Relaxed crystal structures

Mo3Al2Ge4 (C222), relaxed in r2SCAN:
{"group": "C222", "cell": {"a": 4.823, "b": 8.36, "c": 6.694}, "sites": [["Mo", "2b", 0, 0.5, 0], ["Mo", "4k", 0.25, 0.25, 0.3462], ["Al", "4g", 0, 0.1695, 0], ["Ge", "8l", 0.2568, 0.5815, 0.3262]]}

Zr2Mo3Ge4 (P21/c), relaxed in r2SCAN:
{"group": "P2_1/c", "cell": {"a": 6.841, "b": 6.874, "c": 6.756, "beta": 109.79}, "sites": [["Zr", "4e", 0.308, 0.1691, 0.4437], ["Mo", "2a", 0, 0, 0], ["Mo", "4e", 0.2565, 0.6569, 0.2507], ["Ge", "4e", -0.0022, 0.1375, 0.6346], ["Ge", "4e", 0.4124, 0.5447, 0.6471]]}

Ba3Al2Ge4 (P31m), relaxed in r2SCAN:
{"group": "P31m", "cell": {"a": 7.474, "c": 5.256}, "sites": [["Ba", "3c", 0.6732, 0, 0], ["Al", "2b", "1/3", "2/3", 0.5311], ["Ge", "1a", 0, 0, 0.5745], ["Ge", "3c", 0.3332, 0, 0.4509]]}

Ba3Ga2Ge4 (P31m), relaxed in r2SCAN:
{"group": "P31m", "cell": {"a": 7.428, "c": 5.254}, "sites": [["Ba", "3c", 0.6708, 0, 0], ["Ga", "2b", "1/3", "2/3", 0.5597], ["Ge", "1a", 0, 0, 0.5723], ["Ge", "3c", 0.3345, 0, 0.4408]]}

Sr3Ga2Ge4 (P31m), relaxed in r2SCAN:
{"group": "P31m", "cell": {"a": 7.269, "c": 4.945}, "sites": [["Sr", "3c", 0.6675, 0, 0], ["Ga", "2b", "1/3", "2/3", 0.5653], ["Ge", "1a", 0, 0, 0.5896], ["Ge", "3c", 0.3321, 0, 0.4272]]}

Ba3Ge4Si2 (P31m), relaxed in r2SCAN:
{"group": "P31m", "cell": {"a": 7.234, "c": 5.398}, "sites": [["Ba", "3c", 0.6654, 0, 0], ["Si", "2b", "1/3", "2/3", 0.5801], ["Ge", "1a", 0, 0, 0.59], ["Ge", "3c", 0.3383, 0, 0.423]]}

Ba3Zn2Ge4 (P-62m), relaxed in r2SCAN:
{"group": "P-62m", "cell": {"a": 7.523, "c": 5.043}, "sites": [["Ba", "3f", 0.3201, 0, 0], ["Zn", "2d", "1/3", "2/3", 0.5], ["Ge", "1b", 0, 0, 0.5], ["Ge", "3g", 0.6596, 0, 0.5]]}

Ba3Al2Ge4 (C2/m), relaxed in r2SCAN:
{"group": "C2/m", "cell": {"a": 22.581, "b": 4.33, "c": 5.21, "beta": 89.67}, "sites": [["Ba", "2b", 0, 0.5, 0], ["Ba", "4i", 0.1687, 0, 0.0134], ["Al", "4i", 0.6098, 0, 0.5249], ["Ge", "4i", 0.0554, 0, 0.464], ["Ge", "4i", 0.7213, 0, 0.5609]]}

Ba3In2Ge4 (P31m), relaxed in r2SCAN:
{"group": "P31m", "cell": {"a": 7.735, "c": 5.293}, "sites": [["Ba", "3c", 0.6751, 0, 0], ["In", "2b", "1/3", "2/3", 0.5519], ["Ge", "1a", 0, 0, 0.5686], ["Ge", "3c", 0.3193, 0, 0.4171]]}

Ba3Ga2Ge4 (P-62m), relaxed in r2SCAN:
{"group": "P-62m", "cell": {"a": 7.413, "c": 10.49}, "sites": [["Ba", "3f", 0.6703, 0, 0], ["Ba", "3g", 0.6756, 0, 0.5], ["Ga", "4h", "1/3", "2/3", 0.2867], ["Ge", "2e", 0, 0, 0.2787], ["Ge", "6i", 0.3357, 0, 0.2194]]}

Ba3Ga2Ge4 (Cmcm), relaxed in r2SCAN:
{"group": "Cmcm", "cell": {"a": 12.894, "b": 7.443, "c": 20.881}, "sites": [["Ba", "4a", 0, 0, 0], ["Ba", "8e", 0.3377, 0, 0], ["Ba", "4c", 0, 0.0103, 0.25], ["Ba", "8g", 0.3391, 0.9948, 0.25], ["Ga", "16h", 0.3328, 0.3338, 0.1434], ["Ge", "8f", 0, 0.3326, 0.1391], ["Ge", "8f", 0, 0.6696, 0.1117], ["Ge", "16h", 0.168, 0.1654, 0.1094]]}

Ba3Ga2Ge4 (I41/amd), relaxed in r2SCAN:
{"group": "I4_1/amd", "origin": 1, "cell": {"a": 4.735, "c": 45.161}, "sites": [["Ba", "4a", 0, 0, 0], ["Ba", "8e", 0, 0, 0.3342], ["Ga", "8e", 0, 0, 0.1945], ["Ge", "8e", 0, 0, 0.1389], ["Ge", "8e", 0, 0, 0.4724]]}

Ba3Ga2Ge4 (C2/m), relaxed in r2SCAN:
{"group": "C2/m", "cell": {"a": 13.096, "b": 4.331, "c": 9.108, "beta": 109.42}, "sites": [["Ba", "2a", 0, 0, 0], ["Ba", "4i", 0.3937, 0, 0.3229], ["Ga", "4i", 0.2952, 0, 0.6626], ["Ge", "4i", 0.1209, 0, 0.3964], ["Ge", "4i", 0.2883, 0, 0.9504]]}
